Relaxed structures from a DFT study of the reaction SiH3* → SiH2* + H* (decomposition of an adsorbed fragment; the group's H moves to a surface Ge atom that is three or more bonds from its site, and its Si atom bonds to a surface Ge atom that is two bonds from its site) at the two atoms of one dimer (Ge-SiH3 and Ge-H) on otherwise clean Si(001)-2×1, with its top layer of Ge

They can include metastable forms and reference structures, such as a clean host or a free molecule. Learned potentials proposed many of the starting structures, and made any amorphous part.

A slab (Ge16H36Si97), relaxed in r2SCAN+rVV10 with the first 64 atoms held:
149
Lattice="15.3748 0 0 0 15.3748 0 0 0 25" pbc="T T F"
H 1.922 0.789 6
H 5.766 0.789 6
H 9.609 0.789 6
H 13.453 0.789 6
H 1.922 3.055 6
H 5.766 3.055 6
H 9.609 3.055 6
H 13.453 3.055 6
H 1.922 4.633 6
H 5.766 4.633 6
H 9.609 4.633 6
H 13.453 4.633 6
H 1.922 6.899 6
H 5.766 6.899 6
H 9.609 6.899 6
H 13.453 6.899 6
H 1.922 8.476 6
H 5.766 8.476 6
H 9.609 8.476 6
H 13.453 8.476 6
H 1.922 10.742 6
H 5.766 10.742 6
H 9.609 10.742 6
H 13.453 10.742 6
H 1.922 12.32 6
H 5.766 12.32 6
H 9.609 12.32 6
H 13.453 12.32 6
H 1.922 14.586 6
H 5.766 14.586 6
H 9.609 14.586 6
H 13.453 14.586 6
Si 1.922 1.922 6.968
Si 5.766 1.922 6.968
Si 9.609 1.922 6.968
Si 13.453 1.922 6.968
Si 1.922 5.766 6.968
Si 5.766 5.766 6.968
Si 9.609 5.766 6.968
Si 13.453 5.766 6.968
Si 1.922 9.609 6.968
Si 5.766 9.609 6.968
Si 9.609 9.609 6.968
Si 13.453 9.609 6.968
Si 1.922 13.453 6.968
Si 5.766 13.453 6.968
Si 9.609 13.453 6.968
Si 13.453 13.453 6.968
Si 0 1.922 8.327
Si 3.844 1.922 8.327
Si 7.687 1.922 8.327
Si 11.531 1.922 8.327
Si 0 5.766 8.327
Si 3.844 5.766 8.327
Si 7.687 5.766 8.327
Si 11.531 5.766 8.327
Si 0 9.609 8.327
Si 3.844 9.609 8.327
Si 7.687 9.609 8.327
Si 11.531 9.609 8.327
Si 0 13.453 8.327
Si 3.844 13.453 8.327
Si 7.687 13.453 8.327
Si 11.531 13.453 8.327
Si 3.895 0 9.684
Si 7.676 0 9.686
Si 11.581 0 9.686
Si 15.36 0 9.686
Si 3.862 3.844 9.686
Si 7.639 3.843 9.686
Si 11.545 3.841 9.68
Si 15.328 3.843 9.683
Si 3.896 7.687 9.686
Si 7.665 7.687 9.68
Si 11.574 7.687 9.682
Si 15.362 7.687 9.686
Si 3.862 11.531 9.686
Si 7.639 11.532 9.686
Si 11.545 11.534 9.68
Si 15.328 11.532 9.683
Si 1.945 0 10.964
Si 9.635 -0.001 10.971
Si 1.902 3.845 10.964
Si 9.592 3.84 10.963
Si 1.946 7.688 10.966
Si 9.622 7.687 10.955
Si 1.902 11.531 10.964
Si 9.592 11.533 10.962
Si 5.79 0 11.12
Si 13.474 0 11.125
Si 5.745 3.849 11.125
Si 13.429 3.837 11.111
Si 5.788 7.687 11.127
Si 13.469 7.688 11.114
Si 5.745 11.526 11.125
Si 13.429 11.538 11.111
Si 1.921 1.922 12.299
Si 9.606 1.923 12.308
Si 1.923 5.765 12.303
Si 9.572 5.763 12.278
Si 1.923 9.611 12.303
Si 9.572 9.611 12.277
Si 9.606 13.45 12.307
Si 1.921 13.453 12.3
Si 5.763 1.922 12.514
Si 13.449 1.924 12.52
Si 5.781 5.765 12.529
Si 13.463 5.76 12.502
Si 5.781 9.609 12.528
Si 13.462 9.615 12.501
Si 5.763 13.453 12.515
Si 13.449 13.451 12.521
Si 11.442 5.795 13.737
Si 11.441 9.583 13.737
Si 3.768 1.796 13.793
Si 11.454 1.788 13.806
Si 0.073 2.05 13.793
Si 7.754 2.048 13.798
Si 0.073 5.631 13.794
Si 7.789 5.686 13.795
Si 3.775 5.896 13.794
Si 3.776 9.481 13.793
Si 0.073 9.74 13.793
Si 7.788 9.687 13.794
Si 0.073 13.322 13.793
Si 7.755 13.325 13.798
Si 3.768 13.582 13.793
Si 11.454 13.59 13.806
Ge 8.617 0 14.606
Ge 2.909 3.848 14.605
Ge 10.528 3.799 14.63
Ge 0.929 7.686 14.596
Ge 2.911 11.53 14.604
Ge 10.528 11.58 14.631
Ge 0.934 15.373 14.603
Ge 8.279 7.687 15.018
Ge 10.773 7.689 15.03
Ge 3.316 0.002 15.407
Ge 11.001 0.002 15.415
Ge 0.523 3.84 15.409
Ge 8.155 3.859 15.397
Ge 3.305 7.689 15.405
Ge 0.525 11.531 15.409
Ge 8.153 11.514 15.397
H 11.387 7.689 16.438
H 6.057 7.702 17.311
Si 7.543 7.692 17.276
H 8.041 6.481 17.973
H 8.057 8.899 17.971

A slab (Ge16H36Si97), relaxed in r2SCAN+rVV10 with the first 64 atoms held:
149
Lattice="15.3748 0 0 0 15.3748 0 0 0 25" pbc="T T F"
H 1.922 0.789 6
H 5.766 0.789 6
H 9.609 0.789 6
H 13.453 0.789 6
H 1.922 3.055 6
H 5.766 3.055 6
H 9.609 3.055 6
H 13.453 3.055 6
H 1.922 4.633 6
H 5.766 4.633 6
H 9.609 4.633 6
H 13.453 4.633 6
H 1.922 6.899 6
H 5.766 6.899 6
H 9.609 6.899 6
H 13.453 6.899 6
H 1.922 8.476 6
H 5.766 8.476 6
H 9.609 8.476 6
H 13.453 8.476 6
H 1.922 10.742 6
H 5.766 10.742 6
H 9.609 10.742 6
H 13.453 10.742 6
H 1.922 12.32 6
H 5.766 12.32 6
H 9.609 12.32 6
H 13.453 12.32 6
H 1.922 14.586 6
H 5.766 14.586 6
H 9.609 14.586 6
H 13.453 14.586 6
Si 1.922 1.922 6.968
Si 5.766 1.922 6.968
Si 9.609 1.922 6.968
Si 13.453 1.922 6.968
Si 1.922 5.766 6.968
Si 5.766 5.766 6.968
Si 9.609 5.766 6.968
Si 13.453 5.766 6.968
Si 1.922 9.609 6.968
Si 5.766 9.609 6.968
Si 9.609 9.609 6.968
Si 13.453 9.609 6.968
Si 1.922 13.453 6.968
Si 5.766 13.453 6.968
Si 9.609 13.453 6.968
Si 13.453 13.453 6.968
Si 0 1.922 8.327
Si 3.844 1.922 8.327
Si 7.687 1.922 8.327
Si 11.531 1.922 8.327
Si 0 5.766 8.327
Si 3.844 5.766 8.327
Si 7.687 5.766 8.327
Si 11.531 5.766 8.327
Si 0 9.609 8.327
Si 3.844 9.609 8.327
Si 7.687 9.609 8.327
Si 11.531 9.609 8.327
Si 0 13.453 8.327
Si 3.844 13.453 8.327
Si 7.687 13.453 8.327
Si 11.531 13.453 8.327
Si 3.858 0 9.687
Si 7.637 0 9.686
Si 11.542 0 9.687
Si 15.323 0 9.685
Si 3.891 3.843 9.682
Si 7.673 3.841 9.68
Si 11.582 3.842 9.684
Si 15.357 3.845 9.686
Si 3.855 7.687 9.685
Si 7.643 7.687 9.682
Si 11.554 7.687 9.68
Si 15.322 7.687 9.687
Si 3.891 11.532 9.682
Si 7.674 11.534 9.68
Si 11.582 11.533 9.684
Si 15.357 11.531 9.686
Si 1.899 0.001 10.965
Si 9.584 0 10.972
Si 1.943 3.845 10.963
Si 9.628 3.84 10.958
Si 1.898 7.688 10.966
Si 9.596 7.687 10.954
Si 1.942 11.532 10.963
Si 9.629 11.535 10.959
Si 5.744 -0.001 11.124
Si 13.428 0 11.121
Si 5.789 3.837 11.111
Si 13.474 3.848 11.125
Si 5.747 7.687 11.112
Si 13.43 7.687 11.128
Si 5.789 11.537 11.111
Si 13.474 11.526 11.125
Si 1.922 1.925 12.3
Si 9.615 1.925 12.305
Si 1.92 5.765 12.303
Si 9.652 5.761 12.274
Si 1.921 9.612 12.302
Si 9.651 9.614 12.273
Si 9.615 13.45 12.308
Si 1.923 13.453 12.3
Si 5.769 1.923 12.52
Si 13.455 1.922 12.515
Si 5.754 5.761 12.5
Si 13.437 5.764 12.529
Si 5.753 9.613 12.5
Si 13.438 9.609 12.529
Si 5.769 13.45 12.52
Si 13.455 13.452 12.515
Si 7.778 5.802 13.725
Si 7.778 9.575 13.724
Si 0.075 1.792 13.794
Si 7.765 1.79 13.801
Si 11.463 2.048 13.799
Si 3.771 2.052 13.793
Si 3.77 5.634 13.796
Si 11.43 5.68 13.799
Si 0.069 5.892 13.792
Si 0.069 9.476 13.792
Si 3.769 9.74 13.795
Si 11.43 9.693 13.798
Si 3.771 13.322 13.794
Si 11.465 13.323 13.802
Si 0.076 13.577 13.793
Si 7.764 13.586 13.804
Ge 2.909 -0.001 14.601
Ge 0.932 3.844 14.608
Ge 8.687 3.805 14.627
Ge 2.913 7.686 14.605
Ge 0.934 11.525 14.605
Ge 8.686 11.571 14.63
Ge 10.602 15.373 14.605
Ge 8.423 7.688 15.044
Ge 10.921 7.686 14.996
Ge 8.219 0.001 15.408
Ge 3.318 3.842 15.41
Ge 11.062 3.858 15.404
Ge 0.53 7.684 15.404
Ge 3.32 11.531 15.41
Ge 11.061 11.513 15.404
Ge 0.528 15.372 15.406
H 11.419 7.688 16.451
H 5.811 7.703 16.827
Si 7.271 7.692 17.116
H 7.599 6.475 17.899
H 7.617 8.904 17.901

A slab (Ge16H38Si97), relaxed in r2SCAN+rVV10 with the first 64 atoms held:
151
Lattice="15.3748 0 0 0 15.3748 0 0 0 25" pbc="T T F"
H 1.922 0.789 6
H 5.766 0.789 6
H 9.609 0.789 6
H 13.453 0.789 6
H 1.922 3.055 6
H 5.766 3.055 6
H 9.609 3.055 6
H 13.453 3.055 6
H 1.922 4.633 6
H 5.766 4.633 6
H 9.609 4.633 6
H 13.453 4.633 6
H 1.922 6.899 6
H 5.766 6.899 6
H 9.609 6.899 6
H 13.453 6.899 6
H 1.922 8.476 6
H 5.766 8.476 6
H 9.609 8.476 6
H 13.453 8.476 6
H 1.922 10.742 6
H 5.766 10.742 6
H 9.609 10.742 6
H 13.453 10.742 6
H 1.922 12.32 6
H 5.766 12.32 6
H 9.609 12.32 6
H 13.453 12.32 6
H 1.922 14.586 6
H 5.766 14.586 6
H 9.609 14.586 6
H 13.453 14.586 6
Si 1.922 1.922 6.968
Si 5.766 1.922 6.968
Si 9.609 1.922 6.968
Si 13.453 1.922 6.968
Si 1.922 5.766 6.968
Si 5.766 5.766 6.968
Si 9.609 5.766 6.968
Si 13.453 5.766 6.968
Si 1.922 9.609 6.968
Si 5.766 9.609 6.968
Si 9.609 9.609 6.968
Si 13.453 9.609 6.968
Si 1.922 13.453 6.968
Si 5.766 13.453 6.968
Si 9.609 13.453 6.968
Si 13.453 13.453 6.968
Si 0 1.922 8.327
Si 3.844 1.922 8.327
Si 7.687 1.922 8.327
Si 11.531 1.922 8.327
Si 0 5.766 8.327
Si 3.844 5.766 8.327
Si 7.687 5.766 8.327
Si 11.531 5.766 8.327
Si 0 9.609 8.327
Si 3.844 9.609 8.327
Si 7.687 9.609 8.327
Si 11.531 9.609 8.327
Si 0 13.453 8.327
Si 3.844 13.453 8.327
Si 7.687 13.453 8.327
Si 11.531 13.453 8.327
Si 7.638 -0.001 9.694
Si 15.323 0 9.688
Si 3.889 3.845 9.692
Si 7.665 3.843 9.691
Si 11.555 3.848 9.701
Si 15.345 3.843 9.688
Si 3.865 7.681 9.674
Si 7.645 7.684 9.678
Si 11.571 7.672 9.666
Si 15.341 7.684 9.681
Si 3.886 11.54 9.677
Si 7.666 11.536 9.675
Si 11.591 11.546 9.664
Si 15.365 11.536 9.68
Si 3.863 15.371 9.698
Si 11.529 15.37 9.699
Si 9.616 7.649 10.921
Si 9.642 11.565 10.918
Si 1.896 0.002 10.972
Si 1.929 3.844 10.964
Si 9.602 3.857 11.004
Si 1.915 7.688 10.959
Si 1.942 11.534 10.964
Si 9.572 15.355 11.003
Si 13.424 0.004 11.126
Si 5.788 3.849 11.137
Si 13.456 3.845 11.13
Si 5.746 7.676 11.107
Si 13.45 7.673 11.111
Si 5.775 11.548 11.105
Si 13.477 11.541 11.105
Si 5.752 15.364 11.147
Si 9.716 9.608 12.133
Si 1.919 1.926 12.308
Si 9.595 1.918 12.325
Si 1.946 5.763 12.284
Si 9.592 5.787 12.346
Si 1.987 9.613 12.282
Si 9.542 13.422 12.342
Si 1.919 13.453 12.309
Si 5.764 1.923 12.531
Si 13.443 1.923 12.533
Si 5.743 5.775 12.544
Si 13.41 5.764 12.534
Si 5.747 9.613 12.458
Si 13.479 9.612 12.478
Si 13.455 13.451 12.518
Si 5.783 13.439 12.557
Si 7.86 9.619 13.467
Si 0.074 5.802 13.746
Si 0.11 9.58 13.731
Si 11.462 9.605 13.694
Si 0.071 1.793 13.806
Si 7.754 1.8 13.824
Si 3.766 2.048 13.805
Si 11.447 2.059 13.822
Si 3.732 5.678 13.798
Si 11.402 5.694 13.829
Si 3.779 9.693 13.798
Si 3.769 13.324 13.802
Si 11.435 13.407 13.769
Si 0.072 13.589 13.811
Si 7.724 5.875 13.868
Si 7.758 13.474 13.907
Ge 10.531 0.038 14.647
Ge 0.995 3.806 14.638
Ge 1.012 11.579 14.629
Ge 2.906 15.371 14.613
Ge 8.657 3.832 14.674
Ge 0.766 7.692 15.038
Ge 3.256 7.689 14.994
Ge 10.875 7.71 14.999
Ge 8.386 7.9 15.046
Ge 8.314 11.369 15.03
Ge 10.807 11.47 15.017
Ge 0.52 0.005 15.416
Ge 3.369 3.859 15.407
Ge 11.039 3.865 15.422
Ge 3.385 11.514 15.404
Ge 8.163 15.36 15.435
H 0.154 7.705 16.444
H 3.75 7.684 16.449
H 11.428 7.791 16.431
H 11.413 11.452 16.429
H 6.071 9.595 16.52
Si 7.561 9.622 16.569
H 7.986 9.622 17.997

A slab (Ge16H36Si97), relaxed in r2SCAN+rVV10 with the first 64 atoms held:
149
Lattice="15.3748 0 0 0 15.3748 0 0 0 25" pbc="T T F"
H 1.922 0.789 6
H 5.766 0.789 6
H 9.609 0.789 6
H 13.453 0.789 6
H 1.922 3.055 6
H 5.766 3.055 6
H 9.609 3.055 6
H 13.453 3.055 6
H 1.922 4.633 6
H 5.766 4.633 6
H 9.609 4.633 6
H 13.453 4.633 6
H 1.922 6.899 6
H 5.766 6.899 6
H 9.609 6.899 6
H 13.453 6.899 6
H 1.922 8.476 6
H 5.766 8.476 6
H 9.609 8.476 6
H 13.453 8.476 6
H 1.922 10.742 6
H 5.766 10.742 6
H 9.609 10.742 6
H 13.453 10.742 6
H 1.922 12.32 6
H 5.766 12.32 6
H 9.609 12.32 6
H 13.453 12.32 6
H 1.922 14.586 6
H 5.766 14.586 6
H 9.609 14.586 6
H 13.453 14.586 6
Si 1.922 1.922 6.968
Si 5.766 1.922 6.968
Si 9.609 1.922 6.968
Si 13.453 1.922 6.968
Si 1.922 5.766 6.968
Si 5.766 5.766 6.968
Si 9.609 5.766 6.968
Si 13.453 5.766 6.968
Si 1.922 9.609 6.968
Si 5.766 9.609 6.968
Si 9.609 9.609 6.968
Si 13.453 9.609 6.968
Si 1.922 13.453 6.968
Si 5.766 13.453 6.968
Si 9.609 13.453 6.968
Si 13.453 13.453 6.968
Si 0 1.922 8.327
Si 3.844 1.922 8.327
Si 7.687 1.922 8.327
Si 11.531 1.922 8.327
Si 0 5.766 8.327
Si 3.844 5.766 8.327
Si 7.687 5.766 8.327
Si 11.531 5.766 8.327
Si 0 9.609 8.327
Si 3.844 9.609 8.327
Si 7.687 9.609 8.327
Si 11.531 9.609 8.327
Si 0 13.453 8.327
Si 3.844 13.453 8.327
Si 7.687 13.453 8.327
Si 11.531 13.453 8.327
Si 15.322 0 9.687
Si 3.888 3.846 9.692
Si 7.665 3.843 9.688
Si 11.554 3.848 9.7
Si 15.347 3.843 9.689
Si 3.861 7.68 9.675
Si 7.643 7.684 9.677
Si 11.568 7.673 9.665
Si 15.341 7.684 9.682
Si 3.888 11.539 9.677
Si 7.672 11.537 9.676
Si 11.592 11.546 9.665
Si 15.368 11.535 9.681
Si 3.864 15.372 9.696
Si 7.64 15.372 9.695
Si 11.527 15.369 9.701
Si 9.614 7.651 10.922
Si 9.646 11.57 10.926
Si 1.897 0.002 10.969
Si 1.93 3.846 10.967
Si 9.6 3.858 11.001
Si 1.913 7.687 10.966
Si 1.944 11.532 10.968
Si 9.572 15.352 11.01
Si 13.424 0.005 11.124
Si 5.789 3.847 11.132
Si 13.456 3.843 11.128
Si 5.743 7.674 11.104
Si 13.448 7.672 11.108
Si 13.479 11.542 11.103
Si 5.78 11.55 11.102
Si 5.753 15.366 11.144
Si 9.715 9.612 12.137
Si 1.92 1.924 12.306
Si 9.597 1.921 12.321
Si 1.95 5.767 12.296
Si 9.59 5.787 12.343
Si 1.993 9.609 12.295
Si 1.922 13.454 12.306
Si 5.748 9.613 12.449
Si 9.542 13.419 12.363
Si 5.765 1.924 12.529
Si 13.442 1.922 12.532
Si 5.746 5.771 12.539
Si 13.4 5.764 12.53
Si 13.476 9.611 12.471
Si 13.463 13.453 12.515
Si 5.783 13.442 12.554
Si 7.854 9.615 13.464
Si 0.058 5.8 13.749
Si 0.097 9.579 13.735
Si 11.47 9.602 13.697
Si 0.07 1.787 13.802
Si 7.755 1.796 13.821
Si 3.768 2.05 13.801
Si 11.444 2.054 13.816
Si 3.745 5.669 13.8
Si 11.397 5.688 13.828
Si 3.794 9.703 13.799
Si 3.771 13.323 13.798
Si 11.454 13.406 13.781
Si 0.076 13.592 13.807
Si 7.725 5.873 13.865
Si 7.748 13.482 13.913
Ge 10.536 0.03 14.647
Ge 0.986 3.804 14.629
Ge 1.004 11.577 14.626
Ge 2.911 15.372 14.608
Ge 8.659 3.828 14.67
Ge 0.79 7.69 15.017
Ge 3.299 7.69 14.987
Ge 10.876 7.706 14.997
Ge 8.386 7.897 15.043
Ge 8.283 11.37 15.029
Ge 10.79 11.469 15.008
Ge 0.528 0.005 15.414
Ge 3.362 3.854 15.409
Ge 11.04 3.859 15.42
Ge 3.382 11.519 15.404
Ge 8.167 15.364 15.438
H 3.78 7.683 16.447
H 11.427 7.783 16.431
H 6.048 9.574 16.48
Si 7.536 9.614 16.558
H 7.937 9.617 17.994

A slab (Ge16H36Si97), relaxed in r2SCAN+rVV10 with the first 64 atoms held:
149
Lattice="15.3748 0 0 0 15.3748 0 0 0 25" pbc="T T F"
H 1.922 0.789 6
H 5.766 0.789 6
H 9.609 0.789 6
H 13.453 0.789 6
H 1.922 3.055 6
H 5.766 3.055 6
H 9.609 3.055 6
H 13.453 3.055 6
H 1.922 4.633 6
H 5.766 4.633 6
H 9.609 4.633 6
H 13.453 4.633 6
H 1.922 6.899 6
H 5.766 6.899 6
H 9.609 6.899 6
H 13.453 6.899 6
H 1.922 8.476 6
H 5.766 8.476 6
H 9.609 8.476 6
H 13.453 8.476 6
H 1.922 10.742 6
H 5.766 10.742 6
H 9.609 10.742 6
H 13.453 10.742 6
H 1.922 12.32 6
H 5.766 12.32 6
H 9.609 12.32 6
H 13.453 12.32 6
H 1.922 14.586 6
H 5.766 14.586 6
H 9.609 14.586 6
H 13.453 14.586 6
Si 1.922 1.922 6.968
Si 5.766 1.922 6.968
Si 9.609 1.922 6.968
Si 13.453 1.922 6.968
Si 1.922 5.766 6.968
Si 5.766 5.766 6.968
Si 9.609 5.766 6.968
Si 13.453 5.766 6.968
Si 1.922 9.609 6.968
Si 5.766 9.609 6.968
Si 9.609 9.609 6.968
Si 13.453 9.609 6.968
Si 1.922 13.453 6.968
Si 5.766 13.453 6.968
Si 9.609 13.453 6.968
Si 13.453 13.453 6.968
Si 0 1.922 8.327
Si 3.844 1.922 8.327
Si 7.687 1.922 8.327
Si 11.531 1.922 8.327
Si 0 5.766 8.327
Si 3.844 5.766 8.327
Si 7.687 5.766 8.327
Si 11.531 5.766 8.327
Si 0 9.609 8.327
Si 3.844 9.609 8.327
Si 7.687 9.609 8.327
Si 11.531 9.609 8.327
Si 0 13.453 8.327
Si 3.844 13.453 8.327
Si 7.687 13.453 8.327
Si 11.531 13.453 8.327
Si 3.868 0.005 9.693
Si 7.644 0 9.699
Si 11.524 0.006 9.699
Si 15.326 0.005 9.681
Si 3.892 3.836 9.676
Si 7.68 3.835 9.683
Si 11.597 3.829 9.673
Si 15.363 3.843 9.689
Si 3.861 7.692 9.676
Si 7.654 7.696 9.685
Si 11.576 7.703 9.662
Si 15.341 7.687 9.678
Si 3.886 11.529 9.688
Si 7.65 11.529 9.679
Si 11.546 11.524 9.698
Si 15.347 11.53 9.685
Si 9.653 3.794 10.94
Si 9.636 7.703 10.933
Si 1.9 0.005 10.962
Si 9.579 0.035 11.023
Si 1.95 3.843 10.965
Si 1.91 7.682 10.964
Si 1.93 11.531 10.964
Si 9.581 11.509 10.988
Si 5.751 0.02 11.144
Si 13.425 0.028 11.108
Si 5.781 3.821 11.101
Si 13.479 3.846 11.125
Si 5.744 7.691 11.101
Si 13.45 7.673 11.103
Si 5.779 11.53 11.132
Si 13.451 11.527 11.117
Si 9.734 5.751 12.153
Si 1.913 1.922 12.304
Si 1.947 5.764 12.307
Si 1.909 9.607 12.295
Si 9.531 9.588 12.341
Si 9.525 13.438 12.302
Si 1.912 13.456 12.295
Si 9.545 1.951 12.407
Si 5.77 5.756 12.447
Si 13.427 1.932 12.537
Si 13.456 5.768 12.517
Si 5.743 9.592 12.526
Si 13.466 9.595 12.498
Si 5.75 13.461 12.519
Si 13.481 13.47 12.479
Si 5.788 1.94 12.565
Si 7.872 5.74 13.472
Si 11.44 5.658 13.748
Si 11.472 13.544 13.725
Si 0.062 1.797 13.795
Si 3.765 2.06 13.793
Si 3.811 5.632 13.793
Si 0.084 5.889 13.78
Si 0.071 9.463 13.8
Si 11.454 9.519 13.753
Si 3.748 9.736 13.788
Si 3.754 13.331 13.789
Si 0.072 13.591 13.796
Si 7.728 13.58 13.814
Si 7.742 1.949 13.943
Si 11.444 2.135 13.85
Si 7.704 9.504 13.869
Ge 2.902 0.012 14.605
Ge 10.469 0.136 14.648
Ge 0.938 3.843 14.604
Ge 2.922 7.672 14.601
Ge 0.916 11.527 14.595
Ge 10.646 11.547 14.625
Ge 8.418 4.024 15.044
Ge 10.81 7.584 15.007
Ge 8.181 11.555 15.009
Ge 8.316 7.476 15.056
Ge 0.519 0.008 15.411
Ge 8.11 0.018 15.42
Ge 3.322 3.847 15.408
Ge 10.969 3.941 15.407
Ge 0.537 7.667 15.408
Ge 3.297 11.534 15.399
H 5.991 5.77 16.394
H 11.397 7.641 16.426
Si 7.477 5.718 16.536
H 7.932 11.572 16.522
H 7.802 5.778 17.991

A slab (Ge16H36Si97), relaxed in r2SCAN+rVV10 with the first 64 atoms held:
149
Lattice="15.3748 0 0 0 15.3748 0 0 0 25" pbc="T T F"
H 1.922 0.789 6
H 5.766 0.789 6
H 9.609 0.789 6
H 13.453 0.789 6
H 1.922 3.055 6
H 5.766 3.055 6
H 9.609 3.055 6
H 13.453 3.055 6
H 1.922 4.633 6
H 5.766 4.633 6
H 9.609 4.633 6
H 13.453 4.633 6
H 1.922 6.899 6
H 5.766 6.899 6
H 9.609 6.899 6
H 13.453 6.899 6
H 1.922 8.476 6
H 5.766 8.476 6
H 9.609 8.476 6
H 13.453 8.476 6
H 1.922 10.742 6
H 5.766 10.742 6
H 9.609 10.742 6
H 13.453 10.742 6
H 1.922 12.32 6
H 5.766 12.32 6
H 9.609 12.32 6
H 13.453 12.32 6
H 1.922 14.586 6
H 5.766 14.586 6
H 9.609 14.586 6
H 13.453 14.586 6
Si 1.922 1.922 6.968
Si 5.766 1.922 6.968
Si 9.609 1.922 6.968
Si 13.453 1.922 6.968
Si 1.922 5.766 6.968
Si 5.766 5.766 6.968
Si 9.609 5.766 6.968
Si 13.453 5.766 6.968
Si 1.922 9.609 6.968
Si 5.766 9.609 6.968
Si 9.609 9.609 6.968
Si 13.453 9.609 6.968
Si 1.922 13.453 6.968
Si 5.766 13.453 6.968
Si 9.609 13.453 6.968
Si 13.453 13.453 6.968
Si 0 1.922 8.327
Si 3.844 1.922 8.327
Si 7.687 1.922 8.327
Si 11.531 1.922 8.327
Si 0 5.766 8.327
Si 3.844 5.766 8.327
Si 7.687 5.766 8.327
Si 11.531 5.766 8.327
Si 0 9.609 8.327
Si 3.844 9.609 8.327
Si 7.687 9.609 8.327
Si 11.531 9.609 8.327
Si 0 13.453 8.327
Si 3.844 13.453 8.327
Si 7.687 13.453 8.327
Si 11.531 13.453 8.327
Si 3.865 0.004 9.705
Si 7.644 0.003 9.697
Si 11.519 0.006 9.704
Si 15.312 0.002 9.693
Si 3.891 3.839 9.682
Si 7.678 3.836 9.675
Si 11.583 3.826 9.662
Si 15.355 3.842 9.684
Si 3.885 7.693 9.668
Si 7.659 7.691 9.676
Si 11.567 7.703 9.66
Si 15.338 7.69 9.682
Si 3.891 11.526 9.695
Si 7.669 11.531 9.682
Si 11.543 11.528 9.693
Si 15.339 11.53 9.688
Si 9.645 3.798 10.932
Si 1.93 7.687 10.939
Si 9.625 7.711 10.928
Si 1.888 0.003 10.976
Si 9.568 0.031 11.022
Si 1.936 3.84 10.968
Si 1.923 11.537 10.966
Si 9.595 11.515 11.001
Si 5.759 0.017 11.15
Si 13.414 0.007 11.133
Si 5.787 3.819 11.1
Si 13.467 3.824 11.103
Si 5.762 7.695 11.104
Si 13.443 7.691 11.106
Si 5.797 11.533 11.128
Si 13.444 11.541 11.117
Si 9.746 5.754 12.14
Si 1.917 1.926 12.328
Si 2.022 5.784 12.287
Si 1.981 9.593 12.282
Si 9.595 9.582 12.336
Si 1.919 13.452 12.32
Si 9.599 13.451 12.316
Si 9.556 1.955 12.384
Si 5.802 5.751 12.448
Si 13.407 1.929 12.538
Si 13.392 5.755 12.47
Si 5.786 9.607 12.526
Si 13.356 9.613 12.501
Si 5.787 13.455 12.529
Si 13.418 13.454 12.528
Si 5.816 1.939 12.568
Si 7.9 5.741 13.476
Si 0.043 5.7 13.683
Si 0.019 9.642 13.706
Si 0.04 1.775 13.808
Si 3.791 2.054 13.798
Si 11.426 2.103 13.845
Si 3.842 5.651 13.785
Si 11.424 5.651 13.764
Si 3.786 9.724 13.786
Si 11.384 9.679 13.84
Si 3.784 13.338 13.796
Si 11.429 13.344 13.82
Si 0.046 13.589 13.802
Si 7.768 13.595 13.83
Si 7.773 1.947 13.941
Si 7.748 9.497 13.869
Ge 2.921 0.011 14.611
Ge 10.574 0.04 14.618
Ge 1.046 3.753 14.629
Ge 0.925 7.665 14.604
Ge 1.027 11.599 14.624
Ge 8.663 11.557 14.67
Ge 8.449 4.023 15.049
Ge 10.892 7.633 14.979
Ge 3.393 7.682 14.961
Ge 8.396 7.472 15.051
Ge 8.209 0.034 15.419
Ge 3.418 3.859 15.413
Ge 10.997 3.919 15.427
Ge 3.395 11.525 15.407
Ge 11.042 11.527 15.423
Ge 0.532 15.369 15.403
H 6.016 5.797 16.341
H 11.428 7.598 16.421
Si 7.499 5.733 16.522
H 3.632 7.69 16.477
H 7.778 5.787 17.986
